Relaxed structures: amorphous Hf57Si35Sr8 oxide

A learned potential made each cell by melting and quenching, and DFT then relaxed it at 0 K.

A cell of the glass, with its volume free (Hf20O67Si12Sr3), relaxed in r2SCAN+rVV10:
102
Lattice="10.9769 0 0 0 10.9769 0 0 0 10.9769" pbc="T T T"
Hf 2.899 0.434 0.076
O 6.392 8.231 0.246
Hf 4.133 8.333 0.232
O 10.417 5.985 0.311
O 4.818 6.157 0.341
O 6.24 2.692 0.355
Si 8.858 5.736 0.546
O 8.522 1.577 0.556
Hf 4.704 4.021 0.726
O 2.517 9.44 0.689
O 0.416 3.193 0.828
O 8.747 4.131 0.828
Hf 1.311 5.683 0.799
O 1.177 0.522 1.104
O 4.439 0.403 1.317
Sr 7.664 10.213 1.323
O 2.923 4.664 1.456
Hf 0.655 9.357 1.521
O 8.212 6.627 1.736
O 6.376 4.674 1.783
O 1.359 7.389 1.843
Hf 6.089 6.745 1.933
O 4.52 8.188 2.234
Hf 7.562 3.015 2.256
Hf 0.215 1.854 2.362
Si 4.914 1.246 2.622
O 6.567 1.246 2.566
O 4.325 2.798 2.621
O 10.398 10.889 2.722
O 10.121 8.301 2.783
O 9.507 2.647 2.984
O 0.925 5.122 2.952
O 6.878 8.632 2.964
O 4.682 5.692 3.358
Hf 2.902 4.712 3.494
O 1.377 9.386 3.561
Hf 8.485 7.663 3.705
O 4.361 0.224 3.765
Hf 0.649 7.085 3.757
O 1.193 1.167 4.035
Si 0.476 10.65 4.008
O 6.981 6.293 4.069
Hf 4.896 9.271 4.088
O 7.282 3.46 4.186
O 2.499 6.45 4.448
O 9.883 6.377 4.639
Si 5.54 5.998 4.738
O 2.497 3.675 5.188
Sr 9.523 3.987 5.154
O 6.341 9.949 5.167
O 10.67 10.355 5.35
O 4.905 7.357 5.371
Si 6.371 3.286 5.548
O 8.637 8.53 5.539
O 3.403 9.413 5.5
O 5.442 2.042 5.655
O 5.496 4.702 5.672
O 0.779 7.665 5.799
Sr 3.404 1.033 5.857
Hf 2.84 7.639 6.11
Hf 9.888 7.375 6.648
O 7.54 3.413 6.705
Si 2.432 4.218 6.707
Hf 7.409 9.771 6.746
Si 10.385 10.62 6.899
O 9.015 5.64 7.02
O 8.863 0.119 7.058
O 0.832 4.53 7.08
O 3.205 5.611 7.073
O 0.549 0.755 7.319
O 3.041 3.043 7.618
O 10.646 9.217 7.725
O 5.83 10.208 7.888
O 7.909 8.217 8.007
O 2.477 7.803 8.073
Hf 7.882 4.588 8.262
O 6.251 5.674 8.374
O 10.935 6.736 8.443
Si 0.35 5.15 8.549
O 4.572 1.44 8.749
Si 0.852 0.816 8.923
O 10.058 4.229 9.006
Si 5.342 0.056 9.141
Hf 3.572 6.118 9.071
Si 3.512 2.677 9.218
O 4.756 7.698 9.228
Hf 0.934 8.457 9.265
O 1.585 10.406 9.342
O 2.013 1.826 9.396
O 7.969 2.808 9.371
Hf 6.732 7.363 9.354
O 4.204 4.193 9.553
O 1.588 5.007 9.59
O 10.471 1.195 9.659
O 6.706 0.412 10.026
O 8.073 5.996 10.114
O 4.332 10.161 10.058
Si 7.278 1.862 10.471
Hf 9.921 2.896 10.534
O 2.435 7.128 10.52
O 10.737 8.861 10.817
O 3.608 2.399 10.911

A cell of the glass, with its volume free (Hf19O65Si12Sr3), relaxed in r2SCAN+rVV10:
99
Lattice="10.7192 0 0 0 10.7192 0 0 0 10.7192" pbc="T T T"
Sr 0.23 1.939 0.147
O 7.297 6.724 0.442
O 0.144 10.257 0.518
O 2.035 4.139 0.662
Si 6.65 5.255 0.909
O 0.724 7.138 1.12
O 2.799 9.028 1.122
O 4.275 2.985 1.162
O 10.393 4.245 1.178
Hf 7.066 8.659 1.236
O 7.984 10.525 1.217
O 4.187 0.349 1.342
Si 5.237 1.639 1.256
O 7.845 4.285 1.348
Si 2.065 7.759 1.803
Hf 10.248 8.913 1.763
O 5.426 7.973 1.974
O 9.209 2.166 2.087
Si 9.169 3.798 2.113
O 5.722 5.245 2.235
O 3.115 6.628 2.304
O 8.571 8.03 2.406
O 6.26 1.798 2.481
O 1.601 1.094 2.787
O 1.244 8.618 2.959
Hf 7.915 0.893 3.067
Si 4.455 7.334 3.066
Hf 2.944 10.32 3.119
Sr 2.512 3.573 3.308
O 9.741 10.155 3.359
O 9.456 4.425 3.569
Si 5.652 4.861 3.827
O 3.747 8.545 3.841
O 6.873 9.801 3.752
O 4.512 0.299 3.998
O 4.902 6.294 4.23
O 4.692 3.653 4.299
Hf 0.251 0.904 4.37
O 1.077 5.287 4.427
O 7.06 4.321 4.469
O 9.002 1.486 4.645
Hf 8.593 8.635 4.557
O 0.558 2.84 4.72
Si 10.568 4.315 4.773
O 7.644 6.984 4.838
Si 5.741 10.481 4.88
O 1.829 10.36 5.009
Sr 2.102 7.297 5.097
O 6.716 1.081 5.213
O 10.417 8.102 5.457
Hf 5.895 2.924 5.961
Hf 7.769 5.518 6.06
O 8.142 9.627 6.139
O 4.464 1.593 6.218
O 9.689 4.594 6.16
O 5.414 9.559 6.166
O 10.435 0.436 6.355
O 5.856 5.056 6.425
Hf 8.454 0.817 6.551
O 2.752 3.639 6.741
O 7.968 2.825 6.97
Si 10.372 7.536 6.984
Hf 1.365 10.203 7.03
O 0.785 6.377 7.083
O 8.885 7.014 7.324
O 2.52 8.472 7.277
O 1.912 1.165 7.68
O 3.681 6.238 7.827
Hf 3.64 2.084 7.874
Hf 1.975 4.92 7.868
O 5.46 3.155 7.957
O 10.61 8.819 7.978
O 7.037 0.289 8.101
Hf 5.709 9.387 8.131
O 7.545 5.163 8.304
O 6.26 7.34 8.265
Hf 9.117 3.894 8.417
Hf 5.393 5.123 8.401
Si 2.975 7.56 8.554
O 4.368 0.15 8.723
O 0.508 4.005 8.961
O 9.614 0.145 9.143
O 3.465 3.979 9.245
Hf 8.053 7.126 9.238
O 1.482 9.876 9.331
O 4.011 8.498 9.401
O 1.907 6.66 9.469
Si 10.539 9.6 9.62
O 8.718 2.497 9.699
O 9.501 5.67 9.679
Hf 7.742 0.665 9.94
O 6.996 9.171 9.935
O 2.722 1.742 10.215
O 9.579 8.374 10.299
Hf 3.21 10.363 10.268
O 5.775 4.886 10.357
O 6.047 1.463 10.601
Hf 0.532 5.474 10.616
Si 3.183 3.261 10.695

A cell of the glass, with its volume free (Hf20O66Si12Sr2), relaxed in r2SCAN+rVV10:
100
Lattice="11.0439 0 0 0 11.0439 0 0 0 11.0439" pbc="T T T"
O 2.182 1.191 0.053
O 6.421 1.34 0.301
O 10.868 7.146 0.389
Si 2.955 2.372 0.856
Sr 9.01 2.531 1.239
Si 1.151 4.631 1.156
Sr 8.678 7.635 1.216
O 3.292 8.437 1.158
O 6.656 9.654 1.19
O 8.799 0.116 1.628
Si 5.757 2.008 1.609
O 6.578 6.327 1.649
Hf 1.34 7.924 1.604
O 1.854 3.252 1.663
O 6.269 3.576 1.719
O 10.652 4.401 1.746
O 1.837 5.964 1.655
O 4.159 1.772 1.787
Hf 5.308 8.113 1.859
Si 6.694 4.966 2.5
O 8.336 4.691 2.71
O 0.034 9.1 2.672
O 6.432 1.264 2.923
Hf 7.459 10.45 2.933
O 10.173 6.624 3.025
Si 9.907 5.049 3.067
O 4.49 6.879 3.086
O 1.851 0.071 3.19
O 4.327 9.582 3.208
O 10.003 1.749 3.391
O 7.132 8.452 3.371
O 1.892 7.644 3.693
Hf 10.914 10.973 3.723
Si 3.299 10.758 3.81
O 5.989 4.96 3.961
O 9.085 9.962 4.13
O 4.055 0.978 4.441
Hf 0.013 7.858 4.433
O 10.354 4.38 4.465
Hf 3.705 7.806 4.533
O 6.702 10.569 4.906
Hf 5.901 1.339 5.018
O 7.734 2.387 5.074
O 2.92 9.811 5.123
Hf 9.683 2.577 5.2
Si 5.197 4.873 5.373
Hf 7.753 8.833 5.352
O 0.311 9.6 5.353
O 3.804 5.764 5.478
O 9.324 7.342 5.494
O 10.893 1.014 5.618
O 5.592 7.937 5.622
O 5.339 3.318 5.834
O 0.761 6.566 5.948
O 8.911 4.299 6.632
O 6.18 5.518 6.573
O 3.018 8.045 6.713
Si 3.071 9.683 6.725
Hf 10.029 5.918 6.77
O 8.829 9.884 6.912
O 6.328 1.232 7.003
Si 5.996 7.115 6.954
Hf 10.754 10.536 7.029
Hf 7.249 3.152 7.064
O 4.554 10.196 7.06
Hf 2.422 6.131 7.216
O 7.456 7.747 7.168
O 9.006 1.925 7.44
O 1.922 10.495 7.534
O 3.565 4.778 7.964
O 0.682 5.083 7.968
Hf 5.401 0.214 8.446
O 5.204 7.302 8.36
O 9.745 6.847 8.489
O 10.698 9.118 8.467
O 0.043 0.855 8.628
O 4.067 1.71 8.731
Hf 8.571 8.681 8.662
O 1.774 2.819 8.79
O 6.483 3.173 8.809
Si 9.782 1.831 8.867
O 2.228 7.169 9.032
O 6.959 10.164 9.13
Hf 2.228 0.905 9.159
Si 0.73 3.954 9.167
Hf 4.611 3.741 9.252
O 10.281 3.314 9.352
Hf 0.323 7.615 9.621
O 3.765 10.365 9.58
Si 5.968 6.818 9.807
O 7.495 7.269 9.831
O 5.563 5.316 10.038
O 8.899 1.29 10.089
Hf 3.318 8.563 10.191
O 9.071 9.301 10.503
O 1.032 4.704 10.564
O 1.415 8.975 10.711
O 5.135 7.791 10.821
Hf 7.811 10.796 10.913
O 3.723 3.412 10.952

A cell of the glass, with its volume free (Hf19O65Si12Sr3), relaxed in r2SCAN+rVV10:
99
Lattice="10.8056 0 0 0 10.8056 0 0 0 10.8056" pbc="T T T"
O 0.736 0.714 0.096
O 3.44 3.568 0.339
O 3.901 8.768 0.324
Hf 5.175 10.383 0.395
O 3.708 1.104 0.51
Hf 10.164 4.168 0.453
O 9.313 10.191 0.527
O 9.136 2.02 0.641
O 4.292 5.929 0.713
O 6.135 3.975 0.841
Si 5.886 5.607 0.768
Si 10.17 0.748 0.921
O 6.302 1.384 1.093
O 2.183 7.152 1.134
Sr 10.642 7.918 1.062
O 1.107 3.303 1.233
O 6.416 8.957 1.152
Hf 2.344 5.075 1.259
Hf 4.642 2.656 1.708
O 0.238 5.612 1.943
O 6.461 6.385 2.082
O 1.544 9.528 2.088
O 9.067 4.193 2.287
Si 6.744 7.965 2.347
Hf 3.115 8.437 2.329
O 4.406 10.158 2.333
O 10.396 0.688 2.517
O 8.374 8.109 2.605
O 3.286 4.136 2.813
O 3.191 1.556 3.114
Sr 8.034 2.072 3.153
Si 10.159 4.991 3.215
O 5.651 2.836 3.486
Si 3.915 0.193 3.609
O 5.975 8.429 3.717
Hf 0.869 10.43 3.731
O 10.423 8.929 3.845
O 2.596 7.129 3.852
Si 8.845 9.035 3.864
O 8.088 10.476 3.939
O 0.238 3.94 4.028
Hf 2.068 3.193 4.079
O 9.603 6.074 4.28
O 2.872 9.99 4.324
O 5.249 0.468 4.505
O 0.776 1.506 4.675
Hf 6.462 9.763 5.126
Si 2.651 6.448 5.333
O 8.22 8.399 5.264
Hf 5.194 2.495 5.421
O 2.442 4.815 5.368
O 3.128 2.468 5.634
O 7.068 5.474 5.752
O 7.163 2.764 5.924
O 4.148 6.775 5.922
Hf 8.724 6.586 5.958
O 0.781 10.213 6.004
Si 0.452 0.948 6.166
O 1.589 7.001 6.465
O 5.175 9.223 6.482
O 9.655 1.175 6.613
O 4.823 4.11 6.597
Si 7.466 4.147 6.677
O 9.095 4.306 6.837
O 4.989 1.207 6.983
Sr 2.751 9.108 6.999
O 7.387 10.509 6.99
O 1.069 1.956 7.263
Hf 2.85 3.777 7.253
Hf 5.265 6.019 7.367
O 0.928 4.467 7.605
Si 8.587 0.515 7.716
O 9.709 6.741 7.677
O 7.1 7.364 7.708
Hf 10.283 3.031 7.925
O 6.894 4.705 8.105
Hf 6.071 9.092 8.204
O 3.56 5.434 8.322
Hf 0.785 6.326 8.423
Si 4.633 1.329 8.522
O 8.43 1.892 8.615
O 4.676 7.725 8.629
O 3.202 2.184 8.695
O 9.339 10.236 8.683
O 1.764 7.969 9.045
O 4.601 10.561 9.076
Hf 8.25 6.172 9.246
O 5.748 2.149 9.332
O 0.223 3.054 9.712
O 7.024 10.141 9.791
Hf 3.294 7.125 10.037
Si 8.57 9.616 10.007
O 8.418 4.215 10.131
O 1.83 5.512 10.114
O 10.168 5.905 10.052
O 8.699 8.031 10.081
O 6.549 6.262 10.273
Hf 7.295 2.555 10.425
Hf 2.099 2.154 10.571

A cell of the glass, with its volume free (Hf20O67Si12Sr3), relaxed in r2SCAN+rVV10:
102
Lattice="11.0603 0 0 0 11.0603 0 0 0 11.0603" pbc="T T T"
O 2.589 4.364 0.312
Si 8.413 5.162 0.344
O 7.039 6.018 0.258
Si 5.436 5.756 0.368
Hf 0.343 9.632 0.54
O 9.414 10.093 0.615
O 7.581 1.287 0.711
O 9.937 1.706 0.764
O 1.34 0.224 1.084
O 8.095 3.784 1.122
O 5.29 4.292 1.13
O 9.508 5.985 1.158
Si 10.806 6.915 1.157
O 2.132 8.77 1.196
Hf 7.237 10.331 1.195
O 4.684 6.895 1.272
Hf 3.547 3.05 1.385
O 1.053 6.158 1.641
Hf 3.49 10.275 1.644
Si 8.582 2.276 1.77
O 5.436 9.814 1.838
Hf 2.802 7.055 2.074
O 10.642 8.247 2.075
O 3.618 1.088 2.367
Hf 0.295 1.457 2.353
O 7.632 8.607 2.41
O 1.805 2.84 2.471
O 8.331 0.075 2.8
O 7.351 2.411 3.024
O 9.798 2.595 2.952
O 6.409 6.005 3.113
Hf 5.834 7.884 3.081
Hf 6.189 4.059 3.241
O 3.79 8.484 3.161
O 4.3 3.408 3.289
Hf 9.357 9.324 3.277
O 10.961 10.64 3.331
O 2.859 5.907 3.693
Hf 3.017 2.059 4.117
O 1.095 1.504 4.396
O 5.807 0.667 4.6
Hf 7.777 0.913 4.602
O 9.81 7.849 4.716
O 3.284 11.005 4.742
O 1.272 8.64 4.852
O 8.543 10.073 4.971
O 5.911 7.95 5.103
Sr 10.819 3.581 5.185
O 6.208 3.917 5.189
Si 2.376 5.499 5.159
Hf 1.085 10.681 5.184
O 2.358 3.862 5.392
O 0.778 6.07 5.384
O 8.922 2.264 5.543
Si 0.16 7.617 5.458
Si 4.653 0.36 5.67
Sr 3.535 8.609 5.952
O 4.045 1.852 6.065
O 3.277 6.131 6.29
O 10.647 11.015 6.513
Si 6.363 7.501 6.632
Si 6.24 4.437 6.714
O 6.881 5.957 6.672
O 7.704 0.431 6.766
Hf 9.188 9.559 6.808
O 5.097 10.395 6.804
O 2.011 10.461 6.944
O 10.848 8.245 6.971
O 1.172 2.196 7.055
O 7.383 8.632 7.22
Hf 2.923 2.94 7.374
Hf 8.761 2.186 7.522
O 4.775 4.341 7.483
O 7.205 3.485 7.603
O 5.102 7.543 7.649
O 9.968 3.852 7.664
O 2.472 7.847 7.99
Hf 0.905 0.481 8.179
Hf 3.704 6.253 8.33
Hf 6.679 10.65 8.315
O 10.654 6.242 8.475
O 2.506 4.404 8.681
O 8.929 10.158 8.656
O 5.2 0.878 8.878
O 2.677 1.387 8.925
O 10.26 1.408 8.899
Si 10.185 4.795 8.95
Hf 0.746 7.823 8.873
O 7.669 1.398 9.085
O 0.639 9.891 9.567
Si 3.938 0.856 9.863
Sr 6.25 3.118 9.88
O 8.806 4.782 9.867
O 4.859 5.665 9.943
O 2.072 6.455 9.923
O 0.266 4.31 10.049
Si 1.782 4.864 10.101
Hf 9.035 0.51 10.245
O 7.001 10.2 10.299
O 3.712 10.596 10.746
O 10.985 7.688 10.786
O 4.241 2.101 10.862

A cell of the glass, with its volume free (Hf19O65Si12Sr3), relaxed in r2SCAN+rVV10:
99
Lattice="11.1504 0 0 0 11.1504 0 0 0 11.1504" pbc="T T T"
Hf 4.863 4.092 0.026
O 10.446 0.792 0.521
O 2.143 9.354 0.737
O 0.607 2.998 0.847
O 10.154 5.24 0.845
O 1.568 5.727 0.83
Hf 8.954 7.075 0.808
Si 3.557 10.06 0.967
O 4.671 8.862 1.244
O 7.072 4.554 1.418
O 6.823 7.127 1.387
O 10.863 7.546 1.435
Si 10.61 2.102 1.509
O 4.637 2.861 1.52
O 9.147 2.86 1.644
Hf 6.599 9.377 1.56
O 6.373 0.102 1.735
O 4.592 5.567 1.678
Si 0.234 6.03 1.675
O 8.576 8.866 1.891
Sr 0.103 9.839 1.961
O 3.569 0.077 2.076
Si 6.131 5.823 2.058
Hf 5.055 1.318 2.651
O 8.855 6.29 2.887
O 10.983 1.575 3.013
O 0.593 5.657 3.188
Hf 7.943 3.963 3.347
O 6.897 2.262 3.446
Sr 3.215 4.419 3.548
O 6.408 5.413 3.622
O 6.618 9.057 3.645
Hf 8.463 7.967 3.851
O 3.894 2.175 4.122
O 9.853 3.816 4.096
O 10.19 8.97 4.131
Si 10.837 2.526 4.336
O 4.095 9.046 4.354
O 5.488 0.187 4.597
Si 5.552 9.698 4.72
O 1.022 3.318 4.814
Hf 0.164 5.359 5.111
O 1.472 9.092 5.053
O 7.438 3.775 5.343
O 8.143 0.079 5.398
O 7.687 7.036 5.377
Hf 6.975 1.674 5.483
O 2.053 5.693 5.497
O 4.562 5.677 5.525
Si 11.076 8.741 5.492
O 10.357 1.691 5.618
Si 3.011 9.155 5.605
Hf 3.649 1.233 5.839
O 10.828 7.155 5.831
Hf 6.564 5.522 5.937
O 1.686 0.967 6.047
O 6.055 9.282 6.197
Si 3.301 6.247 6.391
O 3.533 10.434 6.394
O 3.238 7.852 6.522
O 10.517 9.736 6.623
O 2.994 2.984 6.744
Hf 9.482 0.273 6.809
O 5.445 1.811 6.773
Hf 0.939 2.502 6.941
O 10.845 4.325 6.865
O 8.032 1.817 7.361
O 5.89 6.931 7.505
O 8.148 5.453 7.559
Si 6.097 8.524 7.595
O 5.75 4.298 7.779
O 3.212 5.75 7.918
O 10.815 1.326 8.118
O 7.597 8.7 8.242
Hf 3.515 3.866 8.422
Hf 9.915 5.103 8.427
Hf 6.453 2.292 8.627
O 5.061 9.088 8.731
O 1.546 3.253 8.828
O 6.042 0.395 8.946
Hf 6.652 5.701 9.015
O 9.001 10.732 9.028
O 0.251 5.863 9.411
O 4.63 2.678 9.611
Si 8.206 9.402 9.567
Si 5.425 10.332 9.729
Hf 9.81 1.281 9.813
O 10.056 3.512 9.757
O 6.704 3.902 10.086
O 8.053 1.99 10.231
O 8.417 5.78 10.227
O 5.246 6.013 10.316
O 3.05 4.529 10.421
O 9.102 8.439 10.446
Hf 1.004 4.35 10.517
O 6.836 9.721 10.532
O 4.19 10.656 10.683
Sr 3.217 7.195 10.912
Hf 8.461 3.871 11.127
